Relaxed structures from a DFT study of CH3 adsorbed on Si-terminated NiSi2(111)

They can include metastable forms and reference structures, such as a clean host or a free molecule. Learned potentials proposed many of the starting structures, and made any amorphous part.

A slab (CH3Ni36Si72), relaxed in rev-vdW-DF2 with the first 54 atoms held:
112
Lattice="11.5344 0 0 -5.7672 9.9891 0 0 0 27.5" pbc="T T F"
Si 0 2.22 6
Si 3.845 2.22 6
Si 7.69 2.22 6
Si -1.922 5.55 6
Si 1.922 5.55 6
Si 5.767 5.55 6
Si -3.845 8.879 6
Si 0 8.879 6
Si 3.845 8.879 6
Ni 1.922 1.11 6.785
Ni 5.767 1.11 6.785
Ni 9.612 1.11 6.785
Ni 0 4.44 6.785
Ni 3.845 4.44 6.785
Ni 7.69 4.44 6.785
Ni -1.922 7.769 6.785
Ni 1.922 7.769 6.785
Ni 5.767 7.769 6.785
Si 0 0 7.57
Si 3.845 0 7.57
Si 7.69 0 7.57
Si -1.922 3.33 7.57
Si 1.922 3.33 7.57
Si 5.767 3.33 7.57
Si -3.845 6.659 7.57
Si 0 6.659 7.57
Si 3.845 6.659 7.57
Si 1.922 1.11 9.139
Si 5.767 1.11 9.139
Si 9.612 1.11 9.139
Si 0 4.44 9.139
Si 3.845 4.44 9.139
Si 7.69 4.44 9.139
Si -1.922 7.769 9.139
Si 1.922 7.769 9.139
Si 5.767 7.769 9.139
Ni 0 0 9.924
Ni 3.845 0 9.924
Ni 7.69 0 9.924
Ni -1.922 3.33 9.924
Ni 1.922 3.33 9.924
Ni 5.767 3.33 9.924
Ni -3.845 6.659 9.924
Ni 0 6.659 9.924
Ni 3.845 6.659 9.924
Si 0 2.22 10.709
Si 3.845 2.22 10.709
Si 7.69 2.22 10.709
Si -1.922 5.55 10.709
Si 1.922 5.55 10.709
Si 5.767 5.55 10.709
Si -3.845 8.879 10.709
Si 0 8.879 10.709
Si 3.845 8.879 10.709
Si -1.891 3.31 12.274
Si 1.955 3.311 12.262
Si 5.802 3.311 12.274
Si -3.812 6.64 12.277
Si 0.033 6.642 12.274
Si 3.878 6.642 12.273
Si -5.736 9.969 12.273
Si -1.889 9.968 12.274
Si 1.955 9.97 12.278
Ni 0.042 2.203 13.055
Ni 3.874 2.203 13.054
Ni 7.725 2.199 13.068
Ni -1.883 5.527 13.062
Ni 1.958 5.521 13.055
Ni 5.799 5.527 13.062
Ni -3.81 8.863 13.062
Ni 0.036 8.859 13.068
Ni 3.88 8.859 13.068
Si 5.801 1.09 13.832
Si 9.654 1.09 13.834
Si 1.961 7.742 13.834
Si 1.96 1.09 13.853
Si 0.039 4.417 13.853
Si 3.881 4.417 13.853
Si 7.727 4.42 13.854
Si -1.887 7.746 13.854
Si 5.807 7.746 13.853
Si 0.056 2.189 15.431
Si 3.897 2.19 15.431
Si -1.862 5.514 15.447
Si 1.977 5.516 15.431
Si 5.817 5.514 15.446
Si -3.789 8.854 15.446
Si 7.745 2.188 15.47
Si 0.055 8.847 15.469
Si 3.901 8.847 15.467
Ni 5.809 1.086 16.114
Ni 9.68 1.084 16.117
Ni 1.978 7.723 16.116
Ni 1.977 1.082 16.163
Ni 0.058 4.406 16.163
Ni 3.897 4.406 16.163
Ni 7.745 4.415 16.161
Ni -1.873 7.733 16.161
Ni 5.829 7.733 16.159
Si -1.867 3.285 16.891
Si 1.977 3.298 16.863
Si 5.82 3.285 16.891
Si -3.79 6.628 16.87
Si 0.067 6.633 16.891
Si 3.888 6.633 16.89
Si -5.723 9.965 16.89
Si -1.858 9.966 16.891
Si 1.978 9.957 16.918
C 1.964 9.963 18.807
H 7.721 1.012 19.175
H 1.067 9.44 19.174
H 2.863 9.453 19.186
